Relaxed structures from a DFT study of an adlayer of BH on Ir(211)

They can include metastable forms and reference structures, such as a clean host or a free molecule. Learned potentials proposed many of the starting structures, and made any amorphous part.

A slab (B23H23Ir72), relaxed in rev-vdW-DF2 with the first 36 atoms held:
118
Lattice="10.5678 0 0 -2.1136 10.3543 0 0 0 25" pbc="T T F"
Ir 9.511 0.863 6
Ir 7.397 2.589 6
Ir 5.284 4.314 6
Ir 3.17 6.04 6
Ir 1.057 7.766 6
Ir -1.057 9.492 6
Ir 3.523 0 6.788
Ir 1.409 1.726 6.788
Ir -0.705 3.451 6.788
Ir 7.75 5.177 6.788
Ir 5.636 6.903 6.788
Ir 3.523 8.629 6.788
Ir 5.988 0.863 7.575
Ir 3.875 2.589 7.575
Ir 1.761 4.314 7.575
Ir -0.352 6.04 7.575
Ir 8.102 7.766 7.575
Ir 5.988 9.492 7.575
Ir 0 0 8.363
Ir 8.454 1.726 8.363
Ir 6.341 3.451 8.363
Ir 4.227 5.177 8.363
Ir 2.114 6.903 8.363
Ir 0 8.629 8.363
Ir 2.466 0.863 9.151
Ir 0.352 2.589 9.151
Ir 8.806 4.314 9.151
Ir 6.693 6.04 9.151
Ir 4.579 7.766 9.151
Ir 2.466 9.492 9.151
Ir 7.045 0 9.938
Ir 4.932 1.726 9.938
Ir 2.818 3.451 9.938
Ir 0.705 5.177 9.938
Ir -1.409 6.903 9.938
Ir 7.045 8.629 9.938
Ir 9.494 0.862 10.696
Ir 7.385 2.574 10.732
Ir 5.277 4.3 10.729
Ir 3.172 6.023 10.686
Ir 1.058 7.77 10.659
Ir -1.06 9.496 10.66
Ir 3.51 0.009 11.498
Ir 1.4 1.711 11.516
Ir 9.861 3.439 11.486
Ir 7.739 5.168 11.486
Ir 5.614 6.889 11.494
Ir 3.523 8.613 11.492
Ir 1.765 4.304 12.247
Ir -0.34 6.054 12.227
Ir 8.108 7.783 12.232
Ir 5.982 9.485 12.246
Ir 5.967 0.843 12.291
Ir 3.862 2.572 12.264
Ir 0.003 8.643 13.021
Ir 10.553 0.029 13.109
Ir 2.146 6.879 13.084
Ir 8.443 1.754 13.287
Ir 6.347 3.438 13.328
Ir 4.231 5.14 13.303
Ir 0.375 2.626 13.94
Ir 8.871 4.421 13.898
Ir 6.764 6.11 13.897
Ir 2.397 9.384 13.947
Ir 4.583 7.783 13.961
Ir 2.381 0.745 14.13
B 9.223 0.458 14.746
B 0.954 7.637 14.679
B -1.158 9.374 14.724
B 4.873 3.752 14.804
Ir 0.707 5.3 14.809
B 2.846 5.74 14.772
Ir -1.298 7.061 14.807
Ir 7.124 8.644 14.802
Ir 4.882 1.571 14.889
B 6.986 2.086 14.873
Ir 4.926 10.29 14.896
Ir 2.726 3.458 15.008
B 9.229 2.774 15.095
B 7.187 4.479 15.102
B 5.092 6.14 15.112
B 3.538 8.745 15.597
B 1.576 10.257 15.649
B 1.311 1.776 15.651
B 9.414 5.222 15.867
B 7.434 6.82 15.866
H 1.222 7.898 15.93
H 9.576 0.793 15.957
B 0.781 3.558 15.992
H 5.257 4.109 16.001
H 3.086 6.176 15.979
B 5.347 8.444 15.976
H -0.999 9.671 15.989
H 7.213 2.439 16.114
B 3.126 1.61 16.156
B 0.332 6.919 16.183
B 8.773 8.602 16.201
B 6.425 1.362 16.349
H 9.073 2.622 16.269
B 4.396 3.155 16.338
H 7.048 4.316 16.277
B 2.282 5.127 16.291
H 4.987 5.924 16.281
B 6.594 10.149 16.263
H 0.798 1.289 16.622
H 3.102 8.368 16.65
H 1.353 9.725 16.7
H 9.158 4.918 16.99
H 7.178 6.513 16.988
H 0.437 3.442 17.129
H 5.305 8.052 17.102
H 2.947 1.444 17.328
H 0.365 6.971 17.375
H 8.793 8.626 17.395
H 6.42 1.351 17.542
H 4.532 3.282 17.518
H 2.314 5.233 17.479
H 6.677 10.23 17.45

A slab (B23H23Ir72), relaxed in rev-vdW-DF2 with the first 36 atoms held:
118
Lattice="10.5678 0 0 -2.1136 10.3543 0 0 0 25" pbc="T T F"
Ir 9.511 0.863 6
Ir 7.397 2.589 6
Ir 5.284 4.314 6
Ir 3.17 6.04 6
Ir 1.057 7.766 6
Ir -1.057 9.492 6
Ir 3.523 0 6.788
Ir 1.409 1.726 6.788
Ir -0.705 3.451 6.788
Ir 7.75 5.177 6.788
Ir 5.636 6.903 6.788
Ir 3.523 8.629 6.788
Ir 5.988 0.863 7.575
Ir 3.875 2.589 7.575
Ir 1.761 4.314 7.575
Ir -0.352 6.04 7.575
Ir 8.102 7.766 7.575
Ir 5.988 9.492 7.575
Ir 0 0 8.363
Ir 8.454 1.726 8.363
Ir 6.341 3.451 8.363
Ir 4.227 5.177 8.363
Ir 2.114 6.903 8.363
Ir 0 8.629 8.363
Ir 2.466 0.863 9.151
Ir 0.352 2.589 9.151
Ir 8.806 4.314 9.151
Ir 6.693 6.04 9.151
Ir 4.579 7.766 9.151
Ir 2.466 9.492 9.151
Ir 7.045 0 9.938
Ir 4.932 1.726 9.938
Ir 2.818 3.451 9.938
Ir 0.705 5.177 9.938
Ir -1.409 6.903 9.938
Ir 7.045 8.629 9.938
Ir 9.515 0.868 10.648
Ir 7.387 2.588 10.668
Ir 5.264 4.31 10.706
Ir 3.16 6.027 10.728
Ir 1.056 7.746 10.706
Ir -1.055 9.481 10.668
Ir 1.42 1.719 11.496
Ir 9.855 3.461 11.495
Ir 7.735 5.153 11.525
Ir 5.632 6.89 11.491
Ir 3.511 8.622 11.491
Ir 1.388 10.335 11.525
Ir 5.988 0.864 12.238
Ir 8.104 7.766 12.238
Ir 6.012 9.521 12.223
Ir 3.863 2.58 12.254
Ir 1.749 4.299 12.286
Ir -0.358 6.027 12.254
Ir 0.023 0.004 13.015
Ir 8.453 1.749 13.015
Ir 6.298 3.437 13.167
Ir -0.006 8.584 13.167
Ir 4.235 5.214 13.301
Ir 2.148 6.918 13.301
Ir 0.283 2.504 13.939
Ir 6.748 6.1 13.933
Ir 4.691 7.902 13.895
Ir 2.514 9.558 13.933
Ir 2.382 0.766 14.103
Ir 8.728 4.213 14.103
B 9.428 0.762 14.675
B 7.337 2.491 14.737
B -1.14 9.412 14.737
Ir 7.192 0.17 14.814
B 4.966 3.877 14.76
B 2.769 5.549 14.849
B 0.691 7.367 14.76
Ir 7.183 8.806 14.814
Ir 2.786 3.388 14.877
Ir 0.649 5.133 14.877
Ir 4.979 1.705 14.966
Ir 9.129 6.945 14.966
B 5.042 6.255 15.092
B 3.007 7.917 15.092
B 1.348 1.897 15.627
B -0.525 3.426 15.628
B 7.671 5.258 15.636
B 1.504 10.294 15.636
B 5.314 8.666 15.845
H 9.674 1.062 15.921
H 5.318 4.283 15.949
H 1.019 7.792 15.949
H 7.481 2.808 15.996
B 7.21 7.057 15.977
H -0.858 9.618 15.996
B 3.359 10.201 15.977
B 3.128 1.686 16.148
B 9.48 5.128 16.148
H 3.032 5.871 16.097
B 8.838 0.039 16.184
B 6.714 1.728 16.226
B -1.764 8.65 16.226
B 4.461 3.302 16.299
B 2.191 4.84 16.323
H 4.89 6.097 16.266
B 0.229 6.757 16.299
H 2.883 7.737 16.266
H 7.164 4.768 16.61
H 1.125 9.7 16.61
H 0.9 1.559 16.688
H 9.801 2.92 16.688
H 5.056 8.349 16.962
H 6.887 6.931 17.119
H 3.3 9.86 17.119
H 3.03 1.513 17.327
H 9.33 4.998 17.328
H 8.881 0.091 17.377
H 6.795 1.746 17.419
H -1.762 8.733 17.419
H 4.535 3.457 17.48
H 2.176 4.822 17.517
H 0.367 6.86 17.48

A slab (B23H23Ir72), relaxed in rev-vdW-DF2 with the first 36 atoms held:
118
Lattice="10.5678 0 0 -2.1136 10.3543 0 0 0 25" pbc="T T F"
Ir 9.511 0.863 6
Ir 7.397 2.589 6
Ir 5.284 4.314 6
Ir 3.17 6.04 6
Ir 1.057 7.766 6
Ir -1.057 9.492 6
Ir 3.523 0 6.788
Ir 1.409 1.726 6.788
Ir -0.705 3.451 6.788
Ir 7.75 5.177 6.788
Ir 5.636 6.903 6.788
Ir 3.523 8.629 6.788
Ir 5.988 0.863 7.575
Ir 3.875 2.589 7.575
Ir 1.761 4.314 7.575
Ir -0.352 6.04 7.575
Ir 8.102 7.766 7.575
Ir 5.988 9.492 7.575
Ir 0 0 8.363
Ir 8.454 1.726 8.363
Ir 6.341 3.451 8.363
Ir 4.227 5.177 8.363
Ir 2.114 6.903 8.363
Ir 0 8.629 8.363
Ir 2.466 0.863 9.151
Ir 0.352 2.589 9.151
Ir 8.806 4.314 9.151
Ir 6.693 6.04 9.151
Ir 4.579 7.766 9.151
Ir 2.466 9.492 9.151
Ir 7.045 0 9.938
Ir 4.932 1.726 9.938
Ir 2.818 3.451 9.938
Ir 0.705 5.177 9.938
Ir -1.409 6.903 9.938
Ir 7.045 8.629 9.938
Ir 9.506 0.866 10.696
Ir 7.39 2.581 10.716
Ir 5.283 4.313 10.72
Ir 3.164 6.031 10.716
Ir 1.061 7.761 10.696
Ir -1.057 9.492 10.712
Ir 1.401 1.722 11.467
Ir 9.853 3.434 11.477
Ir 7.739 5.166 11.48
Ir 5.628 6.89 11.48
Ir 3.507 8.615 11.477
Ir 1.407 10.346 11.467
Ir 3.867 2.58 12.25
Ir 5.976 0.848 12.255
Ir 1.749 4.3 12.255
Ir -0.35 6.039 12.255
Ir 8.111 7.777 12.269
Ir 5.987 9.493 12.255
Ir -0.029 8.588 13.151
Ir 8.42 10.318 13.152
Ir 8.432 1.721 13.288
Ir 6.326 3.444 13.291
Ir 4.223 5.162 13.291
Ir 2.113 6.88 13.288
Ir 2.443 0.836 13.852
Ir 0.361 2.562 13.908
Ir 8.834 4.357 13.881
Ir 6.742 6.1 13.911
Ir 4.616 7.801 13.881
Ir 2.438 9.495 13.908
B 9.209 0.406 14.807
Ir 4.855 1.654 14.842
B 7.001 2.117 14.833
Ir 2.763 3.362 14.842
B 4.895 3.839 14.833
Ir 0.665 5.112 14.843
B 2.788 5.557 14.833
B 0.669 7.378 14.807
Ir 4.875 10.303 14.843
Ir 9.143 6.943 14.857
Ir 7.088 8.621 14.857
B 0.734 0.769 15.012
B 0.607 9.502 15.012
B 9.243 2.732 15.099
B 7.15 4.438 15.087
B 5.031 6.168 15.087
B 2.942 7.877 15.099
B 2.985 1.499 15.87
B 0.899 3.237 15.896
B 9.382 5.078 15.883
B 7.276 6.754 15.909
B 5.212 8.482 15.883
B 2.992 10.157 15.896
H 9.358 0.809 16.044
H 1.035 7.605 16.044
H 7.239 2.455 16.066
H 5.157 4.159 16.069
H 3.071 5.858 16.066
H 0.665 0.492 16.172
H 0.349 9.379 16.172
B 6.424 1.408 16.31
H 9.087 2.596 16.273
B 4.318 3.132 16.311
H 7.02 4.279 16.262
B 2.209 4.85 16.31
H 4.902 6.008 16.262
B 0.142 6.635 16.287
H 2.84 7.698 16.273
B 8.496 8.248 16.296
B 6.472 10.095 16.287
H 2.695 1.144 16.97
H 0.641 2.886 17.008
H 9.088 4.753 16.992
H 7.017 6.437 17.034
H 4.953 8.129 16.992
H 2.7 9.834 17.008
H 8.801 8.622 17.387
H 6.46 1.457 17.502
H 4.345 3.165 17.503
H 2.249 4.895 17.502
H 0.176 6.696 17.479
H 6.525 10.14 17.479

A slab (B23H23Ir72), relaxed in rev-vdW-DF2 with the first 36 atoms held:
118
Lattice="10.5678 0 0 -2.1136 10.3543 0 0 0 25" pbc="T T F"
Ir 9.511 0.863 6
Ir 7.397 2.589 6
Ir 5.284 4.314 6
Ir 3.17 6.04 6
Ir 1.057 7.766 6
Ir -1.057 9.492 6
Ir 3.523 0 6.788
Ir 1.409 1.726 6.788
Ir -0.705 3.451 6.788
Ir 7.75 5.177 6.788
Ir 5.636 6.903 6.788
Ir 3.523 8.629 6.788
Ir 5.988 0.863 7.575
Ir 3.875 2.589 7.575
Ir 1.761 4.314 7.575
Ir -0.352 6.04 7.575
Ir 8.102 7.766 7.575
Ir 5.988 9.492 7.575
Ir 0 0 8.363
Ir 8.454 1.726 8.363
Ir 6.341 3.451 8.363
Ir 4.227 5.177 8.363
Ir 2.114 6.903 8.363
Ir 0 8.629 8.363
Ir 2.466 0.863 9.151
Ir 0.352 2.589 9.151
Ir 8.806 4.314 9.151
Ir 6.693 6.04 9.151
Ir 4.579 7.766 9.151
Ir 2.466 9.492 9.151
Ir 7.045 0 9.938
Ir 4.932 1.726 9.938
Ir 2.818 3.451 9.938
Ir 0.705 5.177 9.938
Ir -1.409 6.903 9.938
Ir 7.045 8.629 9.938
Ir 9.502 0.859 10.669
Ir 7.378 2.582 10.703
Ir 5.272 4.305 10.731
Ir 3.167 6.019 10.711
Ir 1.057 7.755 10.675
Ir -1.052 9.494 10.654
Ir 1.414 1.726 11.47
Ir 9.838 3.438 11.502
Ir 7.742 5.16 11.497
Ir 5.628 6.896 11.492
Ir 3.513 8.618 11.517
Ir 1.418 10.342 11.504
Ir -0.355 6.04 12.242
Ir 8.125 7.789 12.227
Ir 5.988 9.492 12.237
Ir 5.973 0.858 12.259
Ir 3.857 2.566 12.279
Ir 1.749 4.292 12.277
Ir 0.01 0.03 13.036
Ir 0.017 8.648 13.041
Ir 2.134 6.898 13.145
Ir 8.42 1.717 13.162
Ir 6.345 3.48 13.301
Ir 4.236 5.184 13.302
Ir 0.313 2.542 13.936
Ir 6.795 6.156 13.901
Ir 4.622 7.834 13.939
Ir 2.419 0.839 13.961
Ir 8.871 4.343 13.964
Ir 2.368 9.411 14.122
B 9.395 0.705 14.711
B 2.777 5.652 14.737
B 0.944 7.657 14.729
B -1.166 9.36 14.684
B 7.142 2.172 14.776
B 4.821 3.771 14.768
Ir -1.304 7.06 14.828
Ir 7.187 8.778 14.826
Ir 4.978 1.627 14.901
Ir 0.654 5.271 14.888
Ir 2.672 3.412 15.008
Ir 5.005 10.324 14.984
B 7.156 4.512 15.103
B 5.099 6.179 15.08
B 3.456 0.223 15.646
B 1.399 1.759 15.552
B -0.507 3.543 15.592
B 3.611 8.556 15.638
H 9.613 1.081 15.94
B 7.407 6.909 15.856
H -0.892 9.677 15.918
H 7.527 2.548 15.966
H 5.102 4.18 16.036
B 9.348 5.24 15.965
H 3.102 6.038 16.008
H 1.207 7.91 15.983
B 5.467 8.454 15.984
B 0.321 6.922 16.224
B -1.736 8.649 16.2
B 3.122 10.272 16.157
B 6.741 10.352 16.235
B 6.654 1.575 16.315
B 4.404 3.111 16.308
H 6.95 4.353 16.268
B 2.208 5.111 16.278
H 4.967 5.983 16.253
H 1.063 1.367 16.636
H 3.234 7.952 16.609
H 9.851 3.031 16.661
H 0.868 10.311 16.718
B 2.682 3.436 17
H 7.154 6.586 16.974
H 9.004 5.12 17.102
H 5.407 8.113 17.126
H 3.028 10.123 17.341
H 8.96 0.041 17.424
H 0.332 7.004 17.417
H -1.689 8.712 17.391
H 6.734 1.699 17.498
H 4.554 3.082 17.514
H 2.264 5.112 17.501
H 2.293 3.022 18.045

A slab (B24H24Ir72), relaxed in rev-vdW-DF2 with the first 36 atoms held:
120
Lattice="10.5678 0 0 -2.1136 10.3543 0 0 0 25" pbc="T T F"
Ir 9.511 0.863 6
Ir 7.397 2.589 6
Ir 5.284 4.314 6
Ir 3.17 6.04 6
Ir 1.057 7.766 6
Ir -1.057 9.492 6
Ir 3.523 0 6.788
Ir 1.409 1.726 6.788
Ir -0.705 3.451 6.788
Ir 7.75 5.177 6.788
Ir 5.636 6.903 6.788
Ir 3.523 8.629 6.788
Ir 5.988 0.863 7.575
Ir 3.875 2.589 7.575
Ir 1.761 4.314 7.575
Ir -0.352 6.04 7.575
Ir 8.102 7.766 7.575
Ir 5.988 9.492 7.575
Ir 0 0 8.363
Ir 8.454 1.726 8.363
Ir 6.341 3.451 8.363
Ir 4.227 5.177 8.363
Ir 2.114 6.903 8.363
Ir 0 8.629 8.363
Ir 2.466 0.863 9.151
Ir 0.352 2.589 9.151
Ir 8.806 4.314 9.151
Ir 6.693 6.04 9.151
Ir 4.579 7.766 9.151
Ir 2.466 9.492 9.151
Ir 7.045 0 9.938
Ir 4.932 1.726 9.938
Ir 2.818 3.451 9.938
Ir 0.705 5.177 9.938
Ir -1.409 6.903 9.938
Ir 7.045 8.629 9.938
Ir 9.508 0.859 10.713
Ir 7.395 2.585 10.713
Ir 5.281 4.311 10.713
Ir 3.168 6.037 10.713
Ir 1.054 7.762 10.713
Ir -1.06 9.488 10.713
Ir 1.399 1.713 11.472
Ir 9.853 3.439 11.472
Ir 7.74 5.165 11.472
Ir 5.626 6.891 11.472
Ir 3.512 8.616 11.472
Ir 1.399 10.342 11.472
Ir 5.982 0.855 12.249
Ir 3.868 2.581 12.249
Ir 1.755 4.307 12.249
Ir -0.359 6.032 12.249
Ir 8.096 7.758 12.249
Ir 5.982 9.484 12.249
Ir 8.431 1.697 13.284
Ir 6.317 3.423 13.284
Ir 4.204 5.149 13.284
Ir 2.09 6.874 13.284
Ir -0.023 8.6 13.284
Ir 8.431 10.326 13.284
Ir 2.484 0.885 13.877
Ir 0.37 2.611 13.877
Ir 8.825 4.337 13.877
Ir 6.711 6.062 13.877
Ir 4.597 7.788 13.877
Ir 2.484 9.514 13.877
B 9.125 0.39 14.838
B 7.011 2.115 14.838
B 4.897 3.842 14.838
B 2.784 5.567 14.838
B 0.67 7.293 14.838
B -1.443 9.018 14.838
Ir 4.878 1.66 14.883
Ir 2.764 3.385 14.883
Ir 0.651 5.111 14.883
Ir 9.105 6.837 14.883
Ir 6.991 8.563 14.883
Ir 4.878 10.288 14.883
B 0.794 0.972 15.076
B 9.248 2.698 15.076
B 7.135 4.424 15.076
B 5.021 6.149 15.076
B 2.907 7.875 15.076
B 0.794 9.601 15.076
B 3.011 1.531 15.92
B 0.898 3.257 15.92
B 9.352 4.983 15.92
B 7.239 6.708 15.92
B 5.125 8.434 15.92
B 3.011 10.16 15.92
H 9.398 0.725 16.067
H 7.285 2.451 16.067
H 5.171 4.176 16.067
H 3.058 5.902 16.067
H 0.944 7.628 16.067
H -1.169 9.354 16.066
H 0.67 0.821 16.252
B 6.45 1.429 16.33
H 9.124 2.547 16.252
B 4.338 3.155 16.329
H 7.011 4.272 16.252
B 2.224 4.881 16.329
H 4.897 5.998 16.252
B 0.11 6.606 16.329
H 2.784 7.724 16.252
B 8.565 8.332 16.329
H 0.67 9.45 16.252
B 6.451 10.058 16.33
H 2.739 1.197 17.032
H 0.625 2.923 17.032
H 9.08 4.649 17.032
H 6.966 6.374 17.032
H 4.852 8.1 17.032
H 2.739 9.826 17.032
H 6.496 1.485 17.521
H 4.383 3.21 17.521
H 2.269 4.936 17.521
H 0.156 6.661 17.521
H 8.61 8.387 17.521
H 6.496 10.113 17.521

A slab (B24H24Ir72), relaxed in rev-vdW-DF2 with the first 36 atoms held:
120
Lattice="10.5678 0 0 -2.1136 10.3543 0 0 0 25" pbc="T T F"
Ir 9.511 0.863 6
Ir 7.397 2.589 6
Ir 5.284 4.314 6
Ir 3.17 6.04 6
Ir 1.057 7.766 6
Ir -1.057 9.492 6
Ir 3.523 0 6.788
Ir 1.409 1.726 6.788
Ir -0.705 3.451 6.788
Ir 7.75 5.177 6.788
Ir 5.636 6.903 6.788
Ir 3.523 8.629 6.788
Ir 5.988 0.863 7.575
Ir 3.875 2.589 7.575
Ir 1.761 4.314 7.575
Ir -0.352 6.04 7.575
Ir 8.102 7.766 7.575
Ir 5.988 9.492 7.575
Ir 0 0 8.363
Ir 8.454 1.726 8.363
Ir 6.341 3.451 8.363
Ir 4.227 5.177 8.363
Ir 2.114 6.903 8.363
Ir 0 8.629 8.363
Ir 2.466 0.863 9.151
Ir 0.352 2.589 9.151
Ir 8.806 4.314 9.151
Ir 6.693 6.04 9.151
Ir 4.579 7.766 9.151
Ir 2.466 9.492 9.151
Ir 7.045 0 9.938
Ir 4.932 1.726 9.938
Ir 2.818 3.451 9.938
Ir 0.705 5.177 9.938
Ir -1.409 6.903 9.938
Ir 7.045 8.629 9.938
Ir 9.497 0.866 10.667
Ir 7.381 2.589 10.697
Ir 5.275 4.312 10.734
Ir 3.165 6.02 10.703
Ir 1.054 7.756 10.677
Ir -1.06 9.495 10.658
Ir 3.511 -0.001 11.499
Ir 1.419 1.707 11.477
Ir 9.851 3.45 11.485
Ir 7.744 5.165 11.5
Ir 5.621 6.894 11.503
Ir 3.519 8.607 11.501
Ir -0.363 6.046 12.245
Ir 8.105 7.783 12.227
Ir 5.992 9.489 12.233
Ir 5.978 0.875 12.272
Ir 3.872 2.585 12.26
Ir 1.766 4.288 12.284
Ir 0.005 0.023 13.046
Ir 8.441 1.754 13.131
Ir -0.036 8.596 13.078
Ir 2.082 6.842 13.186
Ir 6.37 3.483 13.299
Ir 4.215 5.191 13.336
Ir 0.339 2.549 13.879
Ir 8.897 4.383 13.935
Ir 6.808 6.153 13.925
Ir 2.441 9.419 13.926
Ir 4.623 7.823 13.951
Ir 2.427 0.785 14.094
B 9.297 0.611 14.671
B 1.1 7.914 14.67
B -1.028 9.543 14.674
B 7.121 2.147 14.8
B 4.876 3.785 14.78
B 2.732 5.668 14.837
Ir 5.026 10.336 14.838
Ir 4.983 1.625 14.901
Ir 7.264 8.703 14.884
Ir 2.747 3.412 14.985
Ir 0.685 5.055 14.969
B 7.185 4.496 15.098
B 5.086 6.186 15.107
Ir -1.158 7.007 15.166
B -0.623 3.38 15.526
B 1.331 1.841 15.578
B 3.629 8.839 15.577
B 1.663 10.339 15.633
H 9.59 1.015 15.876
B 7.358 6.816 15.879
H 1.427 8.161 15.932
B 5.428 8.506 15.949
H 7.472 2.462 16.019
H 5.234 4.187 15.977
B 9.312 5.078 15.991
H 3.022 6.327 16.01
H -0.852 9.809 15.974
B 3.172 1.635 16.145
B -1.679 8.803 16.157
B 6.698 10.313 16.21
B 6.585 1.438 16.298
B 4.43 3.199 16.326
H 7.009 4.314 16.264
H 4.93 5.978 16.275
B 0.715 7.173 16.349
H 9.62 2.831 16.539
B 1.863 5.974 16.491
H 0.838 1.488 16.612
B 1.687 4.176 16.655
H 3.206 8.527 16.654
H 1.454 9.812 16.692
H 7.076 6.514 16.999
H 8.998 4.87 17.123
H 5.355 8.154 17.088
B -0.883 7.548 17.195
H 2.969 1.475 17.313
H 8.858 0.083 17.398
H -1.494 8.807 17.439
H 6.611 1.46 17.491
H 4.571 3.334 17.506
H 2.253 5.253 17.451
H 0.373 7.897 17.46
H 1.243 3.59 17.598
H -1.283 6.976 18.16

A slab (B24H24Ir72), relaxed in rev-vdW-DF2 with the first 36 atoms held:
120
Lattice="10.5678 0 0 -2.1136 10.3543 0 0 0 25" pbc="T T F"
Ir 9.511 0.863 6
Ir 7.397 2.589 6
Ir 5.284 4.314 6
Ir 3.17 6.04 6
Ir 1.057 7.766 6
Ir -1.057 9.492 6
Ir 3.523 0 6.788
Ir 1.409 1.726 6.788
Ir -0.705 3.451 6.788
Ir 7.75 5.177 6.788
Ir 5.636 6.903 6.788
Ir 3.523 8.629 6.788
Ir 5.988 0.863 7.575
Ir 3.875 2.589 7.575
Ir 1.761 4.314 7.575
Ir -0.352 6.04 7.575
Ir 8.102 7.766 7.575
Ir 5.988 9.492 7.575
Ir 0 0 8.363
Ir 8.454 1.726 8.363
Ir 6.341 3.451 8.363
Ir 4.227 5.177 8.363
Ir 2.114 6.903 8.363
Ir 0 8.629 8.363
Ir 2.466 0.863 9.151
Ir 0.352 2.589 9.151
Ir 8.806 4.314 9.151
Ir 6.693 6.04 9.151
Ir 4.579 7.766 9.151
Ir 2.466 9.492 9.151
Ir 7.045 0 9.938
Ir 4.932 1.726 9.938
Ir 2.818 3.451 9.938
Ir 0.705 5.177 9.938
Ir -1.409 6.903 9.938
Ir 7.045 8.629 9.938
Ir 9.496 0.861 10.689
Ir 7.387 2.576 10.728
Ir 5.274 4.301 10.728
Ir 3.172 6.025 10.689
Ir 1.059 7.767 10.659
Ir -1.056 9.494 10.659
Ir 3.523 0 11.511
Ir 1.403 1.715 11.507
Ir 9.854 3.432 11.488
Ir 7.737 5.162 11.486
Ir 5.619 6.89 11.488
Ir 3.513 8.62 11.507
Ir 1.761 4.308 12.243
Ir -0.338 6.054 12.226
Ir 8.113 7.783 12.226
Ir 5.982 9.49 12.243
Ir 5.969 0.846 12.269
Ir 3.862 2.566 12.27
Ir 0.014 8.646 13.027
Ir 10.553 0.029 13.093
Ir 2.146 6.894 13.092
Ir 8.42 1.711 13.304
Ir 6.313 3.417 13.343
Ir 4.22 5.141 13.304
Ir 0.365 2.631 13.926
Ir 8.859 4.408 13.886
Ir 6.774 6.111 13.886
Ir 4.619 7.787 13.926
Ir 2.381 0.789 14.063
Ir 2.41 9.393 14.062
B 0.956 7.638 14.694
B -1.161 9.367 14.694
B 9.278 0.459 14.762
B 6.981 2.084 14.841
B 4.873 3.805 14.84
Ir 0.694 5.297 14.806
B 2.821 5.731 14.762
Ir -1.286 7.053 14.811
Ir 7.164 8.643 14.806
Ir 4.839 1.611 15.018
Ir 2.724 3.475 15.017
Ir 4.974 10.267 15.018
B 9.222 2.767 15.085
B 7.182 4.482 15.094
B 5.094 6.138 15.085
B 1.3 1.793 15.618
B 3.61 8.536 15.617
B 1.356 10.289 15.658
B 9.399 5.205 15.857
B 7.448 6.8 15.857
H 9.652 0.798 15.967
H 7.267 2.531 16.033
B 0.755 3.561 15.98
H 5.253 4.175 16.032
H 3.078 6.166 15.967
H 1.226 7.876 15.951
B 5.452 8.354 15.98
H -0.983 9.68 15.951
B 3.044 1.7 16.223
B 0.329 6.905 16.193
B -1.755 8.607 16.193
B 3.17 10.225 16.223
H 9.077 2.614 16.26
H 7.05 4.321 16.27
B 2.262 5.138 16.29
H 4.973 5.965 16.26
B 6.696 10.147 16.291
B 6.532 1.484 16.383
B 4.375 3.245 16.382
H 0.814 1.287 16.595
H 3.211 7.958 16.593
H 0.929 9.765 16.651
H 9.147 4.899 16.98
H 7.198 6.491 16.981
H 0.429 3.43 17.121
H 5.388 8.009 17.121
H 2.931 1.525 17.401
H 0.354 6.946 17.386
H -1.719 8.639 17.386
H 3.023 10.08 17.401
H 2.296 5.247 17.477
H 6.796 10.202 17.478
H 6.651 1.624 17.563
H 4.487 3.389 17.563
